Relaxed structures from a DFT study of an O vacancy holding one H in amorphous Ga-Zn oxide (Ga:Zn = 2:1)

They can include metastable forms and reference structures, such as a clean host or a free molecule. Learned potentials proposed many of the starting structures, and made any amorphous part.

A periodic cell (Ga48HO95Zn24, charge +1), relaxed in r2SCAN:
168
Lattice="12.8389 0 0 0 12.8389 0 0 0 12.8389" pbc="T T T"
O 1.432 4.009 0.054
Zn 9.284 7.816 0.057
O 11.237 10.732 0.179
Ga 12.447 3.955 0.284
Zn 4.468 8.254 0.253
O 11.84 2.174 0.411
O 0.714 12.524 0.433
O 4.783 6.358 0.611
O 5.274 12.354 0.624
O 6.966 4.674 0.705
O 5.869 9.587 0.67
Ga 10.095 1.413 0.916
Zn 3.531 11.347 0.936
O 9.254 12.518 0.934
Zn 2.712 2.826 0.954
Ga 7.379 2.941 1.13
O 7.696 7.634 1.242
O 3.209 9.318 1.316
Ga 11.961 6.653 1.427
O 10.754 8.024 1.411
Ga 12.81 0.963 1.485
Ga 1.44 8.858 1.671
Ga 11.299 9.77 1.733
O 9.029 2.684 1.791
O 11.702 4.839 1.766
Ga 7.371 5.992 1.974
H 5.758 1.623 2.144
Ga 6.991 9.116 2.088
O 1.338 1.958 2.168
O 3.797 3.859 2.249
Ga 4.358 5.641 2.21
O 0.777 7.138 2.162
O 0.187 10.088 2.364
O 11.233 0.776 2.453
O 7.432 10.886 2.467
O 6.168 2.351 2.641
Ga 9.038 11.787 2.641
Zn 10.165 4.061 2.691
O 8.979 5.61 2.767
Zn 5.934 12.064 2.897
O 10.23 10.477 3.019
O 4.028 11.594 2.998
O 5.977 5.756 3.144
Zn 3.957 9.516 3.162
O 3.322 6.579 3.356
Ga 1.572 6.11 3.498
O 5.701 8.865 3.474
Ga 4.667 3.045 3.664
Ga 1.71 2.529 3.827
O 2.173 9.255 3.8
O 8.877 0.337 3.875
O 1.317 4.365 4.035
O 8.321 8.359 4.038
Ga 10.512 1.285 4.102
O 3.421 1.67 4.075
Ga 0.827 10.528 4.084
Ga 9.188 6.721 4.205
Ga 7.107 0.888 4.341
O 10.251 3.065 4.328
O 10.854 7.471 4.428
O 1.459 12.257 4.385
Ga 3.27 12.616 4.352
Zn 10.292 9.437 4.683
Zn 5.117 6.05 4.875
Ga 6.812 8.805 4.951
O 4.87 4.079 5.118
O 0.925 6.777 5.101
O 12.26 10.175 5.197
O 0.74 2.309 5.359
Zn 2.404 8.072 5.358
O 11.35 0.479 5.472
O 7.226 2.326 5.47
Zn 8.812 3.536 5.529
O 8.71 5.573 5.593
Ga 12.032 6.822 5.635
Zn 0.363 0.446 5.795
Ga 0.555 4.104 5.789
O 6.409 7.29 6.024
O 6.737 10.31 5.987
O 3.776 6.885 6.088
O 3.964 12.187 6.064
O 11.802 5.043 6.173
O 9.685 10.414 6.187
O 1.766 9.388 6.548
Zn 10.618 11.948 6.453
Zn 5.736 3.218 6.577
Ga 12.827 9.571 6.83
Ga 7.916 6.542 6.938
Ga 5.345 11.128 6.873
O 11.919 7.941 7.12
O 1.729 4.454 7.153
Ga 3.143 5.664 7.288
Zn 5.034 7.949 7.276
O 8.866 8.064 7.28
Zn 8.254 10.014 7.308
O 1.238 0.077 7.43
O 9.518 3.358 7.39
Ga 3.056 0.047 7.584
O 4.521 9.703 7.63
Ga 10.846 4.556 7.779
O 4.334 4.407 7.896
O 3.804 1.646 7.954
Zn 2.624 9.735 8.138
Ga 10.443 7.821 8.219
O 5.899 12.324 8.155
O 10.932 12.241 8.327
O 6.505 2.962 8.352
O 7.505 5.552 8.384
O 0.017 10.505 8.361
Zn 2.86 3.179 8.499
O 2.246 6.589 8.611
Ga 8.31 2.898 8.701
O 12.355 4.086 8.68
Zn 5.52 1.346 8.805
O 10.192 6.053 8.758
O 4.918 6.97 8.941
Zn 5.784 4.87 9.039
Ga 0.827 5.404 9.038
O 2.822 11.63 9.039
O 7.788 10.501 9.122
Ga 0.906 12.144 9.149
O 8.379 1.158 9.415
Ga 10.071 0.433 9.546
O 10.415 9.168 9.501
Ga 11.382 10.802 9.533
Zn 0.111 2.479 9.684
Ga 6.543 11.732 9.812
O 11.088 1.915 9.866
O 1.79 3.982 9.938
Ga 8.545 5.862 10
O 12.663 6.693 9.959
Ga 3.329 7.407 10.02
O 7.836 7.77 10.004
O 2.594 9.117 9.969
O 1.174 0.945 10.077
O 8.864 3.961 10.152
Ga 6.105 7.421 10.322
Ga 8.693 9.387 10.266
O 5.723 0.636 10.589
Ga 3.479 10.626 10.585
O 0.015 11.308 10.641
O 10.131 11.781 10.673
O 6.505 5.612 10.82
O 5.31 10.725 10.819
Ga 10.201 3.01 11.036
Ga 11.372 6.026 11.092
O 4.716 8.061 11.234
Zn 7.684 1.065 11.365
O 2.429 6.506 11.382
O 11.497 4.201 11.517
Ga 2.505 4.676 11.536
O 9.634 6.47 11.472
Zn 0.83 7.642 11.542
O 7.59 11.871 11.603
Zn 1.892 0.427 11.783
O 4.206 4.044 11.756
O 2.722 11.437 12.019
O 9.337 1.811 12.088
O 8.855 9.57 12.086
Ga 5.012 1.014 12.284
Ga 5.563 5.081 12.325
Ga 9.517 11.327 12.334
Ga 0.188 10.934 12.426
O 12.455 6.427 12.539
Ga 6.192 11.035 12.489
O 3.307 1.428 12.655
O 6.517 2.002 12.709
O 0.766 9.171 12.745

A periodic cell (Ga48HO95Zn24, charge +1), relaxed in HSE06:
168
Lattice="12.8389 0 0 0 12.8389 0 0 0 12.8389" pbc="T T T"
O 1.433 4.024 0.056
Zn 9.279 7.84 0.066
O 11.267 10.737 0.161
Ga 12.446 3.988 0.283
Zn 4.501 8.257 0.265
O 11.825 2.211 0.419
O 0.689 12.546 0.397
O 5.157 12.351 0.483
O 4.779 6.355 0.621
O 5.898 9.611 0.648
O 6.924 4.645 0.755
Ga 10.079 1.418 0.908
Zn 2.699 2.812 0.945
Zn 3.556 11.301 0.862
O 9.252 12.506 0.928
Ga 7.32 2.899 1.166
O 7.696 7.644 1.264
O 3.22 9.345 1.32
Ga 11.965 6.666 1.439
O 10.773 8.041 1.399
Ga 12.799 0.98 1.451
Ga 1.449 8.865 1.682
Ga 11.319 9.787 1.714
O 9.001 2.686 1.763
O 11.697 4.856 1.77
Ga 7.369 5.995 1.984
Ga 6.983 9.139 2.08
H 5.794 1.443 2.213
O 1.344 1.934 2.156
O 3.848 3.82 2.219
Ga 4.371 5.612 2.211
O 0.786 7.143 2.162
O 11.23 0.783 2.425
O 0.199 10.093 2.362
O 7.437 10.881 2.561
Ga 9.044 11.795 2.64
O 6.165 2.208 2.678
Zn 10.145 4.06 2.662
O 8.967 5.612 2.783
O 10.237 10.483 2.991
O 5.975 5.782 3.148
O 4.14 11.585 3.13
Zn 3.955 9.55 3.171
O 3.317 6.527 3.352
Ga 1.565 6.092 3.485
O 5.706 8.881 3.468
Zn 6.035 11.868 3.463
Ga 4.669 2.983 3.644
Ga 1.694 2.515 3.811
O 2.17 9.24 3.793
O 8.903 0.357 3.864
O 1.307 4.349 4.007
Ga 10.541 1.291 4.082
O 3.397 1.655 4.08
O 8.331 8.348 4.068
Ga 0.822 10.511 4.085
Ga 9.199 6.722 4.215
O 10.273 3.067 4.301
O 10.862 7.466 4.427
O 1.463 12.23 4.386
Ga 3.261 12.609 4.386
Ga 7.197 0.877 4.527
Zn 10.284 9.452 4.666
Zn 5.095 6.018 4.873
Ga 6.809 8.777 4.948
O 4.91 4.035 5.076
O 0.919 6.75 5.088
O 12.26 10.147 5.189
O 0.703 2.306 5.321
O 11.353 0.459 5.445
Zn 2.384 8.049 5.352
O 7.307 2.364 5.548
Zn 8.893 3.568 5.551
O 8.734 5.595 5.615
Ga 12.032 6.817 5.634
Zn 0.363 0.445 5.784
Ga 0.559 4.097 5.769
O 6.699 10.321 5.932
O 6.407 7.282 6.029
O 3.769 6.871 6.086
O 9.635 10.466 6.133
O 3.946 12.195 6.098
O 11.817 5.042 6.179
O 1.749 9.355 6.549
Zn 10.589 11.976 6.472
Zn 5.767 3.253 6.579
Ga 12.819 9.558 6.825
Ga 7.921 6.559 6.947
Ga 5.336 11.133 6.873
O 1.778 4.392 7.091
O 11.903 7.939 7.114
Ga 3.127 5.646 7.274
Zn 5.025 7.924 7.28
O 8.856 8.087 7.288
Zn 8.238 10.035 7.283
O 1.235 0.092 7.42
O 9.553 3.386 7.421
Ga 3.043 0.066 7.603
O 4.529 9.691 7.598
Ga 10.872 4.587 7.798
O 4.355 4.425 7.877
O 3.807 1.642 7.988
Zn 2.644 9.742 8.108
O 5.923 12.325 8.133
Ga 10.432 7.837 8.219
O 12.811 10.541 8.317
O 10.899 12.264 8.334
O 6.522 2.989 8.36
O 7.504 5.584 8.398
Zn 2.867 3.198 8.469
O 2.235 6.563 8.599
Ga 8.325 2.923 8.708
O 12.387 4.123 8.682
Zn 5.548 1.355 8.778
O 10.191 6.075 8.759
O 4.91 6.972 8.957
O 2.801 11.623 9.019
Zn 5.79 4.875 9.053
Ga 0.829 5.427 9.108
O 7.777 10.503 9.107
Ga 0.885 12.138 9.123
O 8.388 1.189 9.413
O 10.399 9.191 9.486
Ga 11.361 10.82 9.523
Ga 10.069 0.463 9.563
Zn 0.107 2.484 9.668
Ga 6.532 11.734 9.8
O 11.082 1.949 9.859
O 1.799 3.982 9.938
O 2.602 9.106 9.933
O 1.139 0.93 10.048
Ga 8.539 5.881 10.011
O 12.648 6.712 9.99
Ga 3.325 7.403 10.016
O 7.822 7.788 10.023
O 8.864 3.983 10.164
Ga 6.096 7.425 10.333
Ga 8.681 9.402 10.257
O 5.734 0.647 10.556
Ga 3.45 10.624 10.561
O 0.008 11.282 10.611
O 10.132 11.807 10.675
O 6.518 5.63 10.841
O 5.278 10.731 10.784
Ga 10.194 3.023 11.045
Ga 11.36 6.04 11.116
O 4.704 8.056 11.242
Zn 7.676 1.061 11.366
O 2.413 6.49 11.353
O 11.479 4.22 11.527
Ga 2.517 4.663 11.534
O 9.628 6.494 11.475
Zn 0.829 7.632 11.57
O 7.573 11.864 11.576
O 4.228 4.076 11.717
Zn 1.874 0.432 11.754
O 2.631 11.396 11.981
O 9.353 1.788 12.069
O 8.876 9.586 12.072
Ga 4.98 1.035 12.224
Ga 5.571 5.089 12.335
Ga 9.548 11.327 12.332
Ga 0.225 10.934 12.396
O 3.278 1.494 12.545
Ga 6.161 11.065 12.455
O 12.456 6.41 12.557
O 6.498 1.981 12.71
O 0.777 9.167 12.759
